Relaxed structures from a DFT study of the aqueous cleavage of the In-O bond of In(OH)2(H2O)-OIn(OH)2(H2O) (a cluster model of In2O3) by H2SO4; 3 further explicit waters, its parts already together

They can include metastable forms and fragments. Learned potentials proposed many of the starting structures.

The reactants' complex (16 H, 2 In, 14 O and 1 S atoms, singlet), relaxed in B3LYP-D4 in a continuum of water:
33
pbc="F F F"
O -1.687 -1.294 0.876
In 0.162 -2.074 0.005
O 0.509 -4.081 0.235
O 1.014 -1.746 2.08
O 1.72 -0.697 -0.511
In 1.344 1.237 -1.276
O 0.539 0.142 -3.041
O -0.644 1.831 -0.694
O 2.528 2.546 -2.295
O 0.822 0.837 2.601
S -0.552 1.368 2.942
O -0.516 2.065 4.23
O -1.481 0.204 3
O -0.97 2.295 1.854
O -2.482 0.014 -1.358
O 2.14 2.005 0.669
O -0.673 -1.811 -1.936
H -2.188 -0.768 0.207
H 0.2 -4.553 -0.553
H 0.939 -0.779 2.341
H 0.561 -2.253 2.772
H 0.041 -0.689 -2.696
H -1.366 1.206 -0.986
H 2.403 2.414 -3.247
H 1.64 1.608 1.45
H -0.76 1.974 0.299
H -1.59 -0.714 1.696
H -1.956 -0.722 -1.779
H -3.299 0.127 -1.865
H 2.087 2.97 0.764
H 2.396 -0.669 0.185
H -0.1 0.658 -3.559
H -0.782 -2.649 -2.41

The products' complex (16 H, 2 In, 14 O and 1 S atoms, singlet), relaxed in B3LYP-D4 in a continuum of water:
33
pbc="F F F"
O 2.032 -0.677 0.935
In 2.142 0.086 -0.984
O 3.778 0.266 -2.186
O 1.735 -2.051 -1.673
O 0.279 0.525 -2.063
In -1.755 -1.502 0.213
O -3.545 -0.361 -0.638
O 0.079 -2.269 1.205
O -0.892 -1.775 -1.658
O -2.963 1.95 0.579
S -1.501 1.871 0.759
O -0.804 2.386 -0.453
O -1.047 2.587 1.957
O -1.104 0.415 0.932
O 1.629 1.837 2.426
O -3.074 -2.666 1.254
O 1.985 2.23 -0.225
H -4.392 -0.766 -0.389
H 4.151 1.157 -2.1
H 2.07 -2.23 -2.567
H 0.737 -2.149 -1.724
H -3.537 0.546 -0.227
H 0.883 -1.615 1.119
H -1.51 -2.149 -2.305
H 2.059 2.311 3.153
H -0.051 -2.425 2.153
H 1.926 0.055 1.572
H 0.692 2.138 2.421
H -0.29 -0.307 -2.043
H -2.589 -3.357 1.73
H -0.238 1.219 -1.575
H 1.053 2.523 -0.361
H 2.061 2.196 0.766

An intermediate (16 H, 2 In, 14 O and 1 S atoms, singlet), relaxed in B3LYP-D4 in a continuum of water:
33
pbc="F F F"
O 2.043 -0.41 -2.401
In 0.051 0.196 -2.53
O -1.034 0.705 -4.184
O -0.531 -1.991 -2.593
O -0.849 0.068 -0.614
In 0.174 -1.083 0.919
O 2.193 -0.443 0.184
O 1.159 -2.164 2.655
O 0.195 -2.81 -0.26
O -0.923 2.383 1.029
S 0.387 2.122 1.681
O 1.468 2.211 0.657
O 0.631 3.017 2.806
O 0.367 0.691 2.2
O -3.019 0.877 2.001
O -1.729 -1.422 2.037
O 0.736 2.322 -1.952
H 2.221 -0.48 -0.836
H -0.854 1.629 -4.418
H -0.257 -2.4 -1.691
H -0.058 -2.49 -3.277
H 2.212 0.522 0.38
H 2.027 -2.541 2.429
H -0.378 -3.497 0.113
H -3.279 1.195 2.879
H 1.319 -1.587 3.423
H 2.632 0.288 -2.727
H -2.309 1.493 1.699
H -2.29 -2.102 1.629
H -2.278 -0.575 2.056
H -1.056 0.954 -0.257
H 0.035 2.987 -2.046
H 0.995 2.335 -0.99

An intermediate (16 H, 2 In, 14 O and 1 S atoms, singlet), relaxed in B3LYP-D4 in a continuum of water:
33
pbc="F F F"
O -0.191 1.276 -3.97
In 0.623 0.561 -2.249
O 2.489 -0.08 -1.627
O 1.207 2.553 -1.333
O -0.799 0.424 -0.543
In -0.004 -1.031 1.247
O 2.036 -0.243 0.907
O 0.838 -2.056 3.087
O 0.375 -2.509 -0.202
O -0.125 3.126 3.17
S -0.016 2.242 2.018
O -1.071 2.508 1.005
O 1.321 2.358 1.355
O -0.163 0.804 2.482
O -3.003 -0.9 -0.693
O -1.979 -1.592 1.651
O 0.015 -1.567 -2.532
H 2.278 -0.248 -0.085
H 2.684 -0.949 -2.009
H 1.265 2.522 -0.336
H 0.571 3.258 -1.537
H 2.004 0.716 1.141
H 0.499 -2.956 3.231
H -0.189 -3.278 -0.034
H -3.809 -0.367 -0.616
H 1.808 -2.137 3.082
H -0.048 2.234 -4.019
H -2.789 -1.213 0.238
H -1.699 -0.016 -0.747
H -2.33 -1.061 2.382
H -0.997 1.299 -0.081
H 0.118 -2.017 -1.598
H -0.918 -1.663 -2.783
